Relaxed surfaces of SnLi2Pd (F-43m)

Miller indices refer to the conventional cell with roughly a = 6.3 Å. A slab's termination, or an adsorbate's site, needn't be the most stable one. Unless it was free, the lattice is the bulk crystal's, which may come from another functional.

A (111) slab (8 Li, 4 Pd and 4 Sn atoms), relaxed in r2SCAN+rVV10 with the first 6 atoms held:
16
Lattice="4.4616 0 0 -2.2308 3.8639 0 0 0 27.9409" pbc="T T F"
Pd 0 0 11.694
Sn 0 2.576 12.604
Li 2.231 1.288 13.515
Li 0 0 14.426
Pd 0 2.576 15.337
Sn 2.231 1.288 16.247
Li 0 2.576 7.182
Pd 2.231 1.288 8.339
Sn 0 0 8.854
Li 0 2.576 9.879
Li 2.231 1.288 10.865
Li 0 0 17.061
Li 0 2.576 18.031
Pd 2.231 1.288 19.032
Sn 0 0 19.745
Li 0 2.576 20.829

A (110) slab (14 Li, 7 Pd and 7 Sn atoms), relaxed in r2SCAN+rVV10:
28
Lattice="4.4616 0 0 0 6.3097 0 0 0 27.6649" pbc="T T F"
Sn 0 0.088 7.082
Li 0 3.024 7.112
Li 2.231 4.838 7.075
Pd 2.231 1.436 7.431
Pd 0 4.764 9.26
Li 0 1.595 9.391
Sn 2.231 3.211 9.375
Li 2.231 6.281 9.483
Pd 2.231 1.589 11.617
Li 0 3.18 11.573
Sn 0 6.291 11.576
Li 2.231 4.724 11.654
Li 2.231 -0.001 13.832
Li 0 1.571 13.832
Sn 2.231 3.157 13.832
Pd 0 4.724 13.832
Pd 2.231 1.589 16.048
Li 2.231 4.724 16.011
Li 0 3.18 16.092
Sn 0 6.291 16.089
Li 2.231 6.281 18.182
Li 0 1.595 18.274
Sn 2.231 3.211 18.29
Pd 0 4.764 18.405
Pd 2.231 1.436 20.234
Sn 0 0.088 20.583
Li 0 3.024 20.553
Li 2.231 4.838 20.59

A (310) slab (22 Li, 11 Pd and 11 Sn atoms), relaxed in r2SCAN+rVV10:
44
Lattice="6.3097 0 0 0 9.9765 0 0 0 24.2565" pbc="T T F"
Li 4.429 9.606 6.906
Li 3.245 4.243 7.011
Sn 0.076 3.946 7.263
Pd 1.643 9.005 7.505
Li 1.756 1.688 7.628
Li 6.282 6.966 7.918
Sn 3.268 7.071 8.079
Pd 4.775 2.109 8.26
Pd 1.624 5.108 9.076
Sn 6.235 0.075 9.158
Li 4.667 4.994 9.197
Li 3.169 9.97 9.311
Sn 3.025 2.96 10.012
Li 1.515 7.98 10.094
Li 0.054 3.03 10.163
Pd 4.782 7.954 10.166
Sn 0.005 5.916 11.106
Li 3.137 6.042 11.108
Pd 1.538 1.006 11.199
Li 4.721 1.083 11.188
Li 1.695 3.991 12.128
Pd 4.623 3.991 12.128
Sn 3.164 8.979 12.128
Li 6.306 8.979 12.128
Li 3.137 1.94 13.149
Li 4.721 6.898 13.069
Pd 1.538 6.975 13.057
Sn 0.005 2.066 13.151
Pd 4.782 0.027 14.09
Li 0.054 4.951 14.094
Li 1.515 0.001 14.163
Sn 3.025 5.021 14.244
Li 3.169 7.987 14.946
Li 4.667 2.987 15.059
Sn 6.235 7.907 15.099
Pd 1.624 2.873 15.181
Pd 4.775 5.873 15.996
Sn 3.268 0.911 16.178
Li 6.282 1.015 16.338
Li 1.756 6.293 16.629
Pd 1.643 8.953 16.751
Sn 0.076 4.035 16.993
Li 3.245 3.738 17.245
Li 4.429 8.351 17.351

A (331) slab (16 Li, 8 Pd and 8 Sn atoms), relaxed in r2SCAN+rVV10 with the first 12 atoms held:
32
Lattice="4.4616 0 0 2.2308 9.7239 0 0 0 25.4985" pbc="T T F"
Sn 4.462 7.165 10.759
Li 2.231 5.63 11.121
Li 4.462 4.094 11.483
Pd 2.231 2.559 11.845
Sn 4.462 1.024 12.206
Li 4.462 9.212 12.568
Li 2.231 7.677 12.93
Pd 4.462 6.141 13.292
Sn 2.231 4.606 13.654
Li 4.462 3.071 14.016
Li 2.231 1.535 14.378
Pd 0 0 14.74
Li 4.462 3.031 7.21
Pd 2.231 1.337 7.822
Sn 2.231 9.666 7.86
Li 4.462 8.124 8.114
Li 2.231 6.495 8.57
Sn 2.231 3.611 9.17
Pd 4.462 5.062 9.198
Li 4.462 2.056 9.686
Li 2.231 0.467 10.136
Pd 2.231 8.666 10.404
Sn 4.462 8.244 15.114
Li 2.231 6.673 15.376
Li 4.462 5.051 15.746
Pd 2.231 3.57 16.245
Sn 4.462 2.047 16.467
Li 2.231 0.625 17.081
Li 2.231 8.574 17.279
Pd 4.462 6.965 17.399
Sn 2.231 5.704 17.937
Li 4.462 4.048 18.383

A (221) slab (20 Li, 10 Pd and 10 Sn atoms), relaxed in r2SCAN+rVV10 with the first 16 atoms held:
40
Lattice="4.4616 0 0 0 13.3849 0 0 0 25.322" pbc="T T F"
Li 2.231 5.949 10.821
Pd 0 12.641 10.821
Li 0 4.462 11.346
Sn 2.231 11.154 11.346
Pd 2.231 2.974 11.872
Li 0 9.667 11.872
Sn 0 1.487 12.398
Li 2.231 8.18 12.398
Li 2.231 0 12.924
Pd 0 6.692 12.924
Sn 2.231 5.205 13.45
Li 0 11.898 13.45
Li 0 3.718 13.976
Pd 2.231 10.411 13.976
Li 2.231 2.231 14.501
Sn 0 8.923 14.501
Li 0 2.917 7.203
Pd 2.231 1.339 7.99
Li 2.231 6.675 8.213
Sn 0 13.37 8.173
Li 2.231 11.882 8.629
Pd 0 5.133 8.974
Sn 2.231 3.726 9.099
Li 0 10.289 9.259
Li 0 2.257 9.778
Pd 2.231 8.897 10.008
Sn 0 7.486 10.142
Li 2.231 0.724 10.399
Li 2.231 7.427 14.961
Pd 0 0.73 15.098
Li 0 5.885 15.469
Sn 2.231 12.646 15.483
Pd 2.231 4.457 16.144
Li 0 11.255 16.189
Sn 0 3.011 16.522
Li 2.231 9.529 16.588
Pd 0 7.943 16.937
Li 2.231 1.449 17.19
Sn 2.231 6.75 17.623
Li 0 5.189 18.232

A (210) slab (32 Li, 16 Pd and 16 Sn atoms), relaxed in r2SCAN+rVV10:
64
Lattice="6.3097 0 0 0 14.109 0 0 0 25.5672" pbc="T T F"
Li 3.279 4.592 7.079
Sn 0.019 4.341 7.265
Li 1.571 2.084 7.578
Li 4.409 9.894 7.714
Pd 4.884 2.276 8.034
Pd 1.643 9.172 8.247
Li 6.28 7.124 8.417
Sn 6.235 0.024 8.452
Sn 3.284 7.199 8.545
Li 3.281 14.078 8.47
Li 1.519 11.821 8.823
Pd 1.646 5.079 9.223
Li 4.671 5.005 9.379
Pd 4.841 12.042 9.383
Sn 3.09 2.854 9.856
Li 0.064 2.885 10
Sn 6.215 9.865 10.047
Li 3.155 9.881 10.17
Pd 1.568 0.692 10.529
Li 4.678 0.71 10.631
Li 1.572 7.77 10.705
Pd 4.751 7.722 10.798
Sn 3.046 12.622 11.23
Li 0.045 12.704 11.341
Sn 0.04 5.604 11.369
Li 3.141 5.681 11.436
Pd 4.689 3.521 12.049
Li 1.661 3.521 12.097
Pd 1.5 10.576 12.218
Li 4.742 10.651 12.174
Sn 0.008 1.402 12.678
Li 3.13 1.377 12.708
Sn 3.163 8.475 12.889
Li 6.284 8.499 12.859
Pd 4.655 13.41 13.349
Li 1.587 13.334 13.393
Pd 1.534 6.355 13.518
Li 4.815 6.355 13.471
Li 6.296 4.196 14.131
Sn 3.195 4.272 14.198
Li 3.2 11.281 14.226
Sn 6.201 11.363 14.338
Pd 1.596 2.154 14.77
Li 4.727 2.106 14.862
Li 1.523 9.166 14.936
Pd 4.723 9.185 15.038
Li 0 14.104 15.398
Sn 3.06 0.012 15.52
Li 3.219 6.991 15.567
Sn 6.245 7.022 15.712
Li 1.516 4.871 16.188
Pd 1.686 11.943 16.184
Pd 4.801 4.797 16.344
Li 4.674 12.164 16.744
Sn 0.129 2.677 17.022
Li 0.126 9.907 17.098
Sn 3.081 9.853 17.115
Li 3.126 2.752 17.15
Pd 4.797 0.704 17.32
Pd 1.729 7.6 17.533
Li 1.254 14.092 17.853
Li 4.726 7.793 17.99
Sn 3.174 5.535 18.302
Li 0.124 5.284 18.488

A (210) slab (16 Li, 8 Pd and 8 Sn atoms), relaxed in r2SCAN+rVV10 with the first 12 atoms held:
32
Lattice="6.3097 0 0 -3.1549 7.0545 0 0 0 24.8617" pbc="T T F"
Pd 1.577 0.705 10.667
Li 4.732 0.705 10.667
Sn 0 5.644 11.373
Li 3.155 5.644 11.373
Pd -1.577 3.527 12.078
Li 1.577 3.527 12.078
Sn 0 1.411 12.784
Li 3.155 1.411 12.784
Li -1.577 6.349 13.489
Pd 1.577 6.349 13.489
Li 0 4.233 14.194
Sn 3.155 4.233 14.194
Li 3.266 4.55 7.063
Sn -0.031 4.317 7.255
Li 1.58 2.12 7.582
Pd 4.855 2.252 8.071
Sn -0.01 0.068 8.514
Li 0.03 7.027 8.472
Pd 1.601 5.004 9.23
Li -1.655 4.979 9.367
Sn 3.086 2.827 9.91
Li 0.052 2.864 10.01
Pd 1.597 2.13 14.88
Li 4.72 2.082 14.911
Li -3.106 7.016 15.48
Sn -0.077 7.022 15.612
Pd -1.453 4.79 16.174
Li 1.621 5.037 16.585
Sn 0.081 2.718 17.055
Li 3.22 2.685 17.118
Pd 4.858 0.652 17.388
Li -1.891 7.008 17.901
